Relaxed structures: amorphous SiO2/HfO2 with an oxide layer of 75% Zr and 25% Cs

Each slab has the added oxide between SiO2 below and HfO2 above. Learned potentials melted, quenched and relaxed it. DFT then relaxed only its middle, for up to 12 steps.

A slab (Cs2Hf24O109Si24Zr6), relaxed in r2SCAN:
165
Lattice="10.5 0 0 0 10.5 0 0 0 30" pbc="T T F"
O 3.967 4.629 5.437
O 3.258 1.998 5.673
O 1.226 3.705 5.729
O 4.621 7.228 5.77
Si 2.859 3.557 6.032
O 6.643 5.344 6.1
Si 5.016 5.669 6.184
O 6.356 9.007 6.435
O 9.648 1.973 6.501
O 9.304 4.615 6.48
O 8.404 7.239 6.538
O 3.869 9.921 6.489
Si 10.417 3.417 6.711
Si 4.815 8.59 6.704
O 8.76 9.915 6.662
Si 3.644 0.997 6.919
Si 8.084 5.656 6.865
Si 7.81 8.662 7.067
Si 8.967 0.831 7.449
O 5.014 1.647 7.508
O 2.965 3.715 7.644
O 4.716 5.544 7.762
O 7.546 1.38 8.008
O 2.458 1.23 8.061
O 0.539 3.223 8.23
O 4.599 8.04 8.234
O 2.336 6.853 8.418
O 8.011 5.58 8.494
Si 2.073 2.758 8.596
O 9.85 0.458 8.744
Si 6.07 1.26 8.655
Si 3.93 6.607 8.66
O 7.625 8.585 8.7
O 5.637 10.237 9.023
O 10.43 6.488 9.218
O 0.984 8.976 9.309
Si 1.234 7.378 9.489
Si 8.91 6.123 9.777
Si 6.571 9.113 9.814
O 5.875 2.266 9.884
Si 0.117 10.212 9.958
O 2.495 3.059 10.1
O 4.068 5.99 10.136
O 8.494 7.437 10.594
O 5.6 8.078 10.607
O 0.904 0.872 10.783
O 8.654 5.035 10.951
O 1.857 7.097 10.987
O 7.459 9.698 11.023
O 9.93 9.494 11.221
Cs 3.496 10.169 11.284
Si 3.154 6.218 11.447
Si 5.876 2.669 11.454
Si 8.615 8.676 11.648
Si 2.827 3.23 11.675
O 6.374 4.144 11.751
O 4.304 2.582 11.937
O 2.781 4.797 12.088
O 6.857 1.63 12.174
Si 7.583 5.14 12.21
Si 5.572 7.632 12.193
Si 0.646 1.261 12.41
O 6.638 6.473 12.445
O 9.602 1.827 12.537
O 1.698 2.511 12.545
O 4.052 7.064 12.488
O 5.657 9.005 13.038
O 8.611 8.03 13.092
Si 8.122 1.417 13.174
O 1.207 0.07 13.335
O 8.374 4.779 13.537
O 8.241 10.407 13.586
O 7.8 2.351 14.475
Si 5.416 9.384 14.657
O 3.829 9.107 14.808
O 0.048 8.457 14.908
Zr 8.441 8.925 14.941
Zr 9.424 3.772 15.001
Zr 1.854 9.47 15.008
O 0.19 2.305 15.092
O 5.8 0.373 15.166
O 6.471 8.37 15.359
O 0.012 5.288 15.627
Cs 4.604 5.853 15.809
O 8.651 0.163 16.208
O 1.575 0.314 16.302
Zr 6.916 1.667 16.276
Zr 0.133 7.065 16.426
O 1.909 8.03 16.644
Hf 10.318 1.126 16.656
O 5.585 3.012 16.713
O 8.789 2.928 16.783
O 8.831 7.88 16.754
O 7.121 1.818 18.449
O 10.49 9.755 18.372
O 0.18 1.916 18.497
O 3.51 4.488 18.464
O 0.159 7.157 18.506
O 3.71 9.724 18.522
O 7.023 9.684 18.517
O 3.523 2.006 18.631
O 0.137 4.412 18.581
O 7.114 4.392 18.599
O 3.729 7.224 18.566
O 6.981 7.192 18.641
Hf 5.279 3.269 18.739
Zr 1.987 8.543 18.724
Hf 8.726 8.506 18.772
Hf 8.821 3.339 18.878
Hf 1.887 3.321 19.012
Hf 5.362 8.524 19.008
Hf 0.072 0.539 20.073
Hf 3.613 0.62 20.063
Hf 7.085 0.594 20.077
Hf 7.073 5.827 20.09
Hf 0.105 5.872 20.099
Hf 3.608 5.883 20.07
O 5.3 4.75 20.242
O 1.833 10.014 20.201
O 8.828 9.982 20.288
O 1.869 4.748 20.422
O 8.87 4.777 20.35
O 5.357 9.977 20.427
O 5.394 2.017 20.455
O 8.854 2.026 20.468
O 1.866 7.3 20.454
O 8.891 7.292 20.461
O 1.797 2.022 20.559
O 5.323 7.264 20.598
O 0.098 0.884 22.196
O 3.603 0.884 22.201
O 7.099 0.886 22.199
O 0.101 6.133 22.197
O 3.602 6.134 22.199
O 7.096 6.135 22.201
O 0.102 3.409 22.392
O 3.603 3.411 22.392
O 7.097 3.412 22.393
O 0.1 8.661 22.392
O 3.603 8.661 22.392
O 7.098 8.663 22.391
Hf 1.853 2.295 22.679
Hf 5.35 2.294 22.683
Hf 8.849 2.295 22.681
Hf 1.851 7.546 22.678
Hf 5.351 7.544 22.682
Hf 8.85 7.546 22.681
Hf 0.102 4.881 23.78
Hf 3.602 4.881 23.783
Hf 7.099 4.88 23.785
Hf 0.101 10.133 23.781
Hf 3.603 10.13 23.784
Hf 7.101 10.132 23.783
O 1.848 6.175 24.15
O 1.847 0.926 24.153
O 5.354 0.925 24.159
O 8.853 0.925 24.156
O 1.854 3.733 24.207
O 5.349 3.73 24.214
O 8.85 3.731 24.207
O 5.351 6.174 24.157
O 8.852 6.172 24.151
O 1.853 8.985 24.205
O 5.351 8.982 24.21
O 8.85 8.983 24.207

A slab (Cs2Hf24O109Si24Zr6), relaxed in r2SCAN:
165
Lattice="10.5 0 0 0 10.5 0 0 0 30" pbc="T T F"
O 2.502 4.258 5.275
O 5.231 5.897 5.497
O 10.445 3.09 5.694
Si 3.899 4.96 5.925
O 7.493 2.953 6.119
O 7.966 6.501 6.154
Si 1.437 3.488 6.288
O 4.702 3.563 6.252
Si 9.06 3.06 6.634
Si 6.396 6.218 6.641
O 0.376 6.528 6.667
O 3.147 6.063 6.897
O 2.119 2.193 6.952
Si 6.14 3.351 7.002
Si 9.309 6.097 7.037
O 9.16 4.525 7.278
O 5.918 7.503 7.497
O 1.319 4.409 7.648
O 6.425 4.864 7.579
Si 1.668 5.991 7.588
O 9.197 1.808 7.667
O 5.834 2.175 8.071
O 5.696 10.062 8.236
O 3.481 0.656 8.317
Si 2.323 1.757 8.505
O 9.209 6.753 8.485
Si 5.029 0.92 8.736
Si 6.169 8.598 8.657
O 7.749 8.847 8.848
O 0.892 1.212 9.026
Si 9.854 1.72 9.15
O 1.892 6.64 9.067
O 3.056 2.783 9.646
Si 8.706 7.779 9.63
O 9.856 3.229 9.767
O 5.467 8.1 10.007
O 10.186 8.191 10.159
O 5.046 1.122 10.337
Si 0.824 6.995 10.305
O 9.434 0.72 10.387
O 10.313 5.717 10.55
Si 4.266 2.538 10.762
O 5.498 3.601 10.769
O 7.763 7.272 10.891
Si 9.698 4.25 11.013
O 1.334 9.983 10.999
Si 6.256 7.816 11.399
Si 0.103 0.402 11.541
O 8.116 4.06 11.495
O 1.815 7.5 11.497
Si 2.251 9.041 11.943
O 3.78 9.484 11.884
Si 6.652 3.419 11.965
O 0.845 1.696 12.131
O 3.664 2.1 12.191
O 5.441 6.676 12.186
O 0.157 4.128 12.298
O 6.451 9.162 12.272
O 6.559 1.895 12.491
O 3.444 4.781 12.51
Zr 5.216 0.222 12.617
Zr 1.928 3.309 12.704
O 9.921 10.08 12.813
Si 4.809 5.456 13.066
O 6.085 4.395 13.158
O 1.8 9.253 13.506
Cs 9.051 6.38 13.65
Si 0.387 9.806 14.103
O 4.691 0.141 14.512
O 1.698 3.782 14.572
O 4.64 5.953 14.607
O 0.583 0.609 15.01
O 10.457 8.618 15.145
O 7.518 10.26 15.825
Cs 5.522 2.948 15.864
Si 1.664 4.606 15.924
O 0.912 6.046 16.019
O 8.006 7.494 16.232
O 2.966 8.021 16.18
O 5.511 8.416 16.189
Zr 3.89 10.111 16.268
O 2.902 1.362 16.373
Si 7.053 8.83 16.407
Zr 4.442 6.556 16.482
O 3.129 4.844 16.595
Hf 1.04 7.957 16.634
O 9.413 2.129 16.672
Zr 0.994 1.23 16.83
O 1.044 3.579 17.037
O 8.718 5.029 17.093
O 6.206 5.887 17.24
Si 7.757 6.283 17.351
Hf 8.216 0.77 17.45
O 1.877 9.809 17.507
O 9.8 10.132 17.62
O 5.161 0.158 17.715
O 7.309 9.119 18.029
Hf 9.652 3.599 18.139
O 3.714 6.219 18.522
O 7.884 2.556 18.696
Zr 2.535 4.545 18.731
O 0.433 2.031 18.799
O 8.167 6.94 18.821
O 0.526 7.771 18.772
O 3.824 3.105 18.937
O 0.466 4.903 19.115
O 4.017 8.634 19.289
Hf 9.242 8.972 19.261
Hf 5.775 9.612 19.361
Hf 2.065 9.323 19.535
O 7.991 0.096 19.698
O 2.653 0.559 20.224
O 0.233 10.094 20.179
O 5.599 0.672 20.476
O 5.729 5.678 20.51
Hf 4.106 6.833 20.465
Hf 7.452 1.874 20.585
Hf 4.06 2.062 20.577
O 2.418 5.583 20.572
Hf 0.426 6.338 20.602
Hf 0.701 1.522 20.663
Hf 7.517 6.44 20.743
O 9.187 5.379 20.935
O 6.018 8.193 20.934
O 9.258 7.974 21.02
O 9.354 2.479 21.06
O 2.212 2.876 21.123
O 5.852 3.006 21.126
O 2.196 8.05 21.079
O 0.55 1.655 22.735
O 4.048 1.655 22.736
O 7.55 1.658 22.734
O 0.551 6.906 22.737
O 4.049 6.906 22.738
O 7.553 6.907 22.737
O 0.556 4.183 22.932
O 4.055 4.182 22.931
O 7.555 4.184 22.929
O 0.554 9.431 22.931
O 4.054 9.431 22.931
O 7.554 9.432 22.929
Hf 2.304 3.067 23.221
Hf 5.805 3.068 23.219
Hf 9.305 3.069 23.219
Hf 2.304 8.318 23.223
Hf 5.804 8.319 23.221
Hf 9.304 8.319 23.221
Hf 0.554 0.404 24.319
Hf 4.055 0.404 24.32
Hf 7.555 0.405 24.318
Hf 0.556 5.654 24.322
Hf 4.056 5.652 24.322
Hf 7.556 5.653 24.321
O 2.301 1.697 24.694
O 5.802 1.698 24.69
O 9.302 1.698 24.691
O 2.307 4.505 24.746
O 5.807 4.507 24.745
O 9.306 4.507 24.745
O 2.301 6.947 24.697
O 5.802 6.948 24.693
O 9.304 6.948 24.695
O 2.305 9.756 24.745
O 5.806 9.757 24.744
O 9.304 9.757 24.745

A slab (Cs2Hf24O109Si24Zr6), relaxed in r2SCAN:
165
Lattice="10.5 0 0 0 10.5 0 0 0 29" pbc="T T F"
O 4.016 4.548 5.088
O 1.372 5.433 5.207
O 9.2 5.596 5.16
O 5.059 8.904 5.168
O 6.581 5.103 5.294
O 3.246 7.139 5.267
O 7.426 7.683 5.333
O 7.062 10.428 5.406
O 5.934 2.507 5.452
O 2.529 9.743 5.546
O 8.515 2.015 5.555
O 0.161 3.307 5.728
Si 2.9 5.617 5.675
Si 7.759 6.128 5.742
Si 5.436 4.038 5.759
Si 3.629 8.592 5.839
Si 6.535 8.962 5.835
O 0.315 0.647 5.857
Si 0.003 4.905 5.881
Si 7.073 1.446 5.985
Si 9.963 1.967 6.258
Si 1.467 10.311 6.631
O 2.956 5.472 7.3
O 0.84 8.974 7.349
O 5.168 4.098 7.374
O 7.894 6.068 7.353
O 10.377 5.223 7.48
O 3.792 8.636 7.475
O 6.391 8.9 7.474
O 7.075 1.338 7.604
O 2.117 0.875 7.704
O 5.305 6.587 7.834
O 9.82 1.981 7.877
Si 4.356 5.309 8.099
O 4.625 1.343 8.183
Si 5.158 8.145 8.216
Si 9.157 5.873 8.333
O 9.607 7.4 8.736
Si 6.077 1.775 8.836
Si 0.058 8.708 8.754
Si 3.26 0.898 8.852
O 9.83 10.124 9.079
Si 9.747 1.225 9.329
O 6.672 3.223 9.294
O 8.731 4.961 9.592
O 4.042 5.248 9.672
O 3.467 10.018 9.661
O 5.223 8.215 9.81
O 1.104 8.441 9.945
O 2.858 1.894 10.034
O 0.366 1.961 10.246
O 5.83 1.052 10.273
Si 7.443 4.24 10.291
O 8.509 1.349 10.382
Si 4.276 9.126 10.724
O 6.407 5.358 10.774
Si 1.672 1.58 11.099
Si 4.811 5.294 11.128
Si 1.518 8.905 11.424
O 1.479 0.035 11.586
O 8.014 3.511 11.634
O 3.087 8.417 11.574
O 4.41 3.868 11.757
Si 5.603 0.83 11.869
Si 8.317 1.922 11.921
O 5.182 9.758 11.894
O 4.54 6.462 12.16
O 2.038 2.587 12.296
O 7.013 1.174 12.544
O 0.746 8.117 12.568
O 4.413 1.553 12.668
Si 3.582 2.959 12.818
Cs 0.276 4.829 12.996
O 9.397 1.814 13.101
Zr 4.024 7.754 13.685
O 3.402 3.642 14.208
O 2.8 9.326 14.2
O 5.779 8.318 14.303
O 9.3 9.434 14.333
Zr 0.673 8.949 14.469
O 3.176 6.378 14.755
Zr 9.254 0.802 14.952
Cs 6.691 5.406 15.068
O 0.85 0.309 15.22
O 7.423 0.448 15.554
O 1.134 3.753 15.795
Zr 6.271 9.374 15.936
Zr 2.877 4.774 15.961
O 4.619 0.629 16.128
Hf 2.889 10.105 16.131
O 1.297 8.313 16.235
O 4.6 3.918 16.533
O 4.306 8.572 16.519
O 7.549 7.93 16.567
O 9.458 1.856 16.799
O 2.43 1.287 17.247
Hf 4.355 2.204 17.447
Hf 0.863 2.672 17.393
O 2.097 6.014 17.517
O 7.048 4.367 17.786
O 6.281 1.763 18.051
O 2.619 3.586 18.108
O 9.783 9.366 18.084
Hf 8.108 2.749 18.152
O 9.895 3.856 18.249
Zr 1.21 7.833 18.166
O 6.256 9.367 18.201
O 2.653 9.484 18.154
Hf 8.211 8.099 18.408
O 9.991 6.851 18.517
Hf 4.381 8.218 18.516
O 5.144 6.437 18.554
O 0.804 1.404 19.315
O 4.272 1.323 19.393
Hf 2.806 5.194 19.419
Hf 6.31 5.151 19.473
O 2.761 7.262 19.454
Hf 6.219 0.346 19.587
Hf 2.521 0.357 19.638
O 8.174 1.31 19.579
Hf 9.615 5.241 19.648
O 7.814 6.516 19.616
Hf 9.787 0.068 19.669
O 8.024 3.948 20.097
O 4.531 4.249 20.066
O 1.02 4.613 20.129
O 0.999 9.377 20.134
O 4.556 9.432 20.136
O 8.011 9.354 20.102
O 2.755 5.351 21.744
O 6.257 5.352 21.744
O 9.756 5.351 21.743
O 2.754 0.103 21.756
O 6.257 0.102 21.754
O 9.754 0.102 21.759
O 2.756 2.822 21.943
O 6.253 2.823 21.944
O 9.754 2.824 21.945
O 2.755 8.077 21.948
O 6.254 8.076 21.947
O 9.755 8.076 21.949
Hf 1.005 3.937 22.225
Hf 4.505 3.936 22.227
Hf 8.004 3.938 22.226
Hf 1.005 9.19 22.241
Hf 4.506 9.189 22.238
Hf 8.005 9.19 22.239
Hf 2.755 1.353 23.338
Hf 6.254 1.351 23.337
Hf 9.753 1.355 23.339
Hf 2.754 6.598 23.33
Hf 6.254 6.599 23.33
Hf 9.754 6.597 23.33
O 1.006 0.057 23.715
O 4.509 0.055 23.712
O 8.003 0.056 23.715
O 1.004 5.303 23.7
O 4.506 5.302 23.701
O 8.007 5.303 23.7
O 1.005 2.499 23.755
O 4.503 2.497 23.758
O 8.002 2.499 23.756
O 1.005 7.743 23.759
O 4.503 7.743 23.76
O 8.002 7.743 23.759

A slab (Cs2Hf24O109Si24Zr6), relaxed in r2SCAN:
165
Lattice="10.5 0 0 0 10.5 0 0 0 30" pbc="T T F"
O 4.233 2.712 5.54
O 6.726 3.791 5.47
O 1.91 1.123 5.929
O 9.252 4.657 5.966
O 4.84 5.424 6.134
Si 5.255 3.833 6.155
O 0.233 6.815 6.283
O 0.331 9.541 6.305
Si 3.357 1.663 6.456
Si 7.985 3.82 6.498
O 4.16 0.255 6.684
O 8.288 2.269 6.816
O 8.543 8.26 6.758
Si 10.364 5.351 6.921
Si 10.164 8.204 6.918
Si 1.011 0.326 7.031
O 1.026 4.237 7.064
O 6.202 9.382 7.158
O 4.175 7.852 7.29
Si 4.406 6.244 7.499
Si 4.647 9.438 7.537
O 10.489 1.35 7.736
O 2.946 2.609 7.737
O 5.408 3.419 7.752
Si 7.622 9.087 7.811
O 7.623 4.59 7.888
O 3.037 5.492 7.89
Si 8.918 1.454 8.055
Si 2.288 4.052 8.065
O 8.337 10.475 8.148
O 1.908 10.267 8.255
O 9.9 5.67 8.454
O 10.433 8.205 8.532
Si 6.268 4.406 8.741
O 5.475 5.844 8.708
O 4.267 9.809 9.078
O 7.386 8.302 9.197
O 8.599 2.178 9.452
Si 10.288 6.881 9.459
Si 2.767 10.165 9.583
O 2.07 4.046 9.712
O 6.635 3.723 10.188
O 1.146 6.434 10.195
O 2.049 8.932 10.333
O 2.802 0.967 10.53
O 9.135 7.091 10.616
Si 7.693 2.562 10.722
Si 7.827 8.057 10.703
Si 1.538 5.027 10.901
O 6.944 1.297 11.389
O 0.189 4.395 11.513
O 6.54 7.392 11.471
O 8.197 9.437 11.466
O 8.715 2.981 11.893
O 3.821 8.055 11.908
Si 2.308 8.677 11.897
O 0.851 1.888 12.017
Si 2.296 1.113 12.082
O 5.711 9.766 12.236
Si 10.285 3.066 12.346
O 2.414 5.341 12.271
Si 5.373 8.182 12.335
Si 7.183 10.45 12.269
O 1.327 7.648 12.645
O 2.028 10.093 12.601
O 3.428 1.688 13.052
Si 1.906 6.37 13.47
Cs 8.306 5.781 13.708
O 7.728 0.035 13.795
O 5.482 7.693 13.845
O 10.203 3.27 13.923
O 0.77 5.906 14.536
O 2.969 6.907 14.607
Zr 3.897 1.57 15.031
O 2.356 2.882 15.232
O 2.844 9.898 15.199
Zr 4.356 8.487 15.337
O 5.332 10.365 15.444
O 5.521 2.687 15.453
Hf 0.494 3.162 15.717
Zr 7.27 10.154 15.729
O 6.43 8.133 16.188
Zr 1.519 6.723 16.336
O 0.231 1.223 16.385
O 6.638 5.336 16.355
O 9.047 3.889 16.468
O 0.627 8.461 16.492
O 7.823 1.435 16.557
Zr 6.973 3.297 16.715
Hf 1.633 10.265 16.763
O 0.921 4.809 16.919
O 3.218 1.206 17.017
Cs 3.889 4.647 17.041
Si 6.911 6.795 17.008
O 3.476 7.649 16.966
O 8.519 6.885 17.268
O 8.524 9.714 17.334
Hf 9.247 1.201 18.075
O 5.682 2.6 18.321
Hf 9.749 4.684 18.273
O 0.45 6.684 18.399
O 5.983 6.838 18.384
O 0.129 2.78 18.543
Zr 9.538 8.281 18.464
O 2.661 9.682 18.452
O 0.144 10.163 18.55
O 8.127 3.275 18.651
O 5.285 9.917 18.683
Hf 4.049 1.29 18.838
Hf 4.043 8.109 18.997
O 3.09 3.073 19.142
O 3.189 6.267 19.212
O 7.94 0.92 19.644
O 8.597 5.671 19.643
O 7.967 8.382 19.776
Hf 6.736 2.828 20.038
Hf 1.457 2.757 20.134
Hf 6.671 9.913 20.11
Hf 6.922 6.458 20.173
Hf 1.536 6.578 20.16
Hf 1.459 9.949 20.176
O 2.748 0.988 20.351
O 0.633 4.684 20.438
O 5.954 4.66 20.529
O 0.164 8.217 20.504
O 2.73 8.317 20.523
O 5.512 1.235 20.606
O 5.498 8.119 20.625
O 0.242 1.15 20.69
O 1.466 2.937 22.266
O 6.716 2.94 22.265
O 1.464 6.427 22.267
O 6.715 6.43 22.267
O 1.462 9.928 22.263
O 6.712 9.933 22.261
O 4.189 2.93 22.465
O 9.437 2.931 22.459
O 4.186 6.428 22.466
O 9.436 6.43 22.463
O 4.184 9.926 22.459
O 9.435 9.931 22.453
Hf 0.05 1.181 22.745
Hf 5.298 1.178 22.747
Hf 0.053 4.681 22.749
Hf 0.049 8.18 22.746
Hf 5.298 8.178 22.749
Hf 5.303 4.68 22.753
Hf 7.964 2.929 23.849
Hf 2.711 9.924 23.85
Hf 7.963 9.93 23.845
Hf 2.714 2.927 23.853
Hf 2.712 6.425 23.854
Hf 7.964 6.43 23.852
O 1.416 1.181 24.219
O 6.667 1.183 24.218
O 1.419 4.68 24.227
O 6.67 4.683 24.228
O 1.415 8.177 24.222
O 6.668 8.184 24.22
O 3.856 1.172 24.272
O 9.108 1.178 24.27
O 3.862 4.676 24.279
O 9.112 4.678 24.273
O 3.857 8.177 24.277
O 9.108 8.183 24.271

A slab (Cs2Hf24O109Si24Zr6), relaxed in r2SCAN:
165
Lattice="10.5 0 0 0 10.5 0 0 0 30" pbc="T T F"
O 2.177 1.953 5.184
O 4.917 3.121 5.446
O 10.025 1.533 5.602
O 7.594 2.522 5.698
O 1.139 9.95 5.704
O 7.888 10.375 5.831
Si 1.027 1.058 5.962
Si 3.613 2.255 5.957
O 4.228 0.771 6.13
Si 8.544 1.323 6.246
O 7.317 7.693 6.228
Si 6.32 3.353 6.283
O 6.665 4.953 6.29
O 0.892 7.412 6.442
O 9.104 5.886 6.563
O 3.289 8.769 6.582
O 0.946 4.78 6.784
Si 1.653 8.799 6.751
Si 7.343 9.203 6.831
Si 7.544 6.204 6.87
Si 0.102 6.146 7.092
Si 4.272 9.977 7.1
O 5.803 9.532 7.222
O 3.107 3.1 7.257
O 1.308 1.248 7.567
O 6.145 2.661 7.761
Si 2.081 4.221 7.792
O 8.712 1.345 7.891
O 3.034 5.487 8.147
O 8.376 9.32 8.111
O 1.35 9.315 8.292
O 7.179 6.339 8.449
O 3.615 0.023 8.485
Si 2.012 0.276 8.679
O 10.498 6.438 8.672
Si 8.544 0.18 9.015
Si 6.698 2.301 9.233
O 1.455 3.651 9.204
O 4.848 6.966 9.434
O 7.084 0.742 9.523
Si 3.485 6.112 9.594
O 7.871 3.361 9.74
Si 6.413 6.712 9.846
O 9.638 0.114 10.13
O 2.182 6.938 10.108
O 1.73 0.706 10.19
Si 0.591 6.596 10.16
O 5.661 2.84 10.405
O 6.907 8.031 10.664
Si 0.98 3.677 10.757
O 3.817 5.04 10.751
O 6.618 5.456 10.867
O 10.357 7.832 10.858
Si 0.319 0.771 11.008
Si 6.861 3.86 10.974
O 0.293 5.165 10.951
O 0.053 2.372 11.146
O 2.127 3.556 11.902
O 6.688 10.415 11.984
Si 7.076 8.835 12.093
Si 3.319 4.636 12.246
O 0.466 10.141 12.174
Si 10.232 8.643 12.263
O 7.351 3.352 12.408
O 8.653 8.783 12.527
O 4.513 3.838 13.011
O 2.778 5.88 13.098
Zr 7.253 1.401 13.177
O 6.237 8.204 13.324
O 0.462 7.772 13.379
Cs 3.192 0.409 13.492
O 9.193 1.264 13.455
Cs 9.396 4.755 13.962
Si 4.823 3.495 14.589
Zr 1.846 6.951 14.575
O 7.063 0.087 14.685
O 5.9 2.249 14.671
Si 9.816 1.147 14.974
O 0.69 2.027 15.008
O 3.439 2.967 15.217
O 5.505 4.748 15.321
O 2.86 8.433 15.287
Zr 6.432 8.758 15.271
O 9.997 10.108 15.513
O 1.854 5.275 15.74
O 7.899 7.334 15.817
O 8.694 1.924 15.898
O 0.387 7.319 16.142
O 5.216 7.389 16.234
O 5.002 10.043 16.153
Hf 1.778 3.215 16.291
Hf 6.507 1.077 16.495
Zr 6.612 5.868 16.517
Zr 9.366 8.667 16.779
O 0.05 4.182 16.97
O 7.521 9.713 17.03
Hf 3.794 8.622 17.05
O 7.767 4.347 17.216
O 4.879 1.861 17.555
Hf 0.895 5.964 17.556
O 0.846 1.69 17.731
Zr 9.493 2.621 17.826
O 2.676 4.033 17.974
O 7.651 1.627 18.128
O 2.548 7.103 18.114
O 9.677 6.954 18.29
O 2.708 9.82 18.449
O 6.281 6.157 18.466
O 5.213 8.789 18.636
O 9.786 9.625 18.568
Hf 4.065 3.018 18.882
Hf 7.502 4.527 19.198
Hf 0.971 0.324 19.329
O 9.355 3.846 19.39
Hf 7.951 0.157 19.494
O 5.913 3.467 19.581
O 9.661 1.352 19.736
O 2.802 1.596 19.701
Hf 4.272 10.356 19.745
O 6.033 0.736 19.908
Hf 5.929 7.445 20.04
Hf 9.688 7.704 20.127
O 7.775 8.664 20.102
Hf 2.548 7.472 20.153
O 0.85 6.17 20.269
O 0.934 8.81 20.285
O 4.261 6.119 20.365
O 7.805 6.102 20.436
O 4.117 8.699 20.809
O 4.176 3.396 21.195
O 0.812 3.422 21.303
O 7.763 3.435 21.292
O 0.936 0.85 21.43
O 7.902 0.908 21.483
O 4.234 0.927 21.562
Hf 6.011 2.39 21.591
Hf 9.553 2.47 21.624
Hf 2.487 2.417 21.782
O 2.525 6.885 22.111
O 6.027 6.884 22.106
O 9.539 6.881 22.11
Hf 0.796 5.347 22.31
Hf 7.801 5.348 22.308
Hf 4.296 5.351 22.308
O 2.545 4.362 22.807
O 6.046 4.365 22.805
O 9.545 4.358 22.815
O 2.53 9.456 22.788
O 6.035 9.457 22.776
O 9.53 9.451 22.791
Hf 0.775 0.054 23.335
Hf 4.277 0.057 23.325
Hf 7.778 0.056 23.337
O 2.535 1.392 23.49
O 6.034 1.392 23.492
O 9.536 1.388 23.508
Hf 2.532 7.787 23.917
Hf 6.033 7.792 23.911
Hf 9.536 7.784 23.918
O 4.286 6.537 24.049
O 7.786 6.539 24.046
O 0.786 6.533 24.055
O 0.782 8.974 24.637
O 4.288 8.979 24.628
O 7.775 8.977 24.637
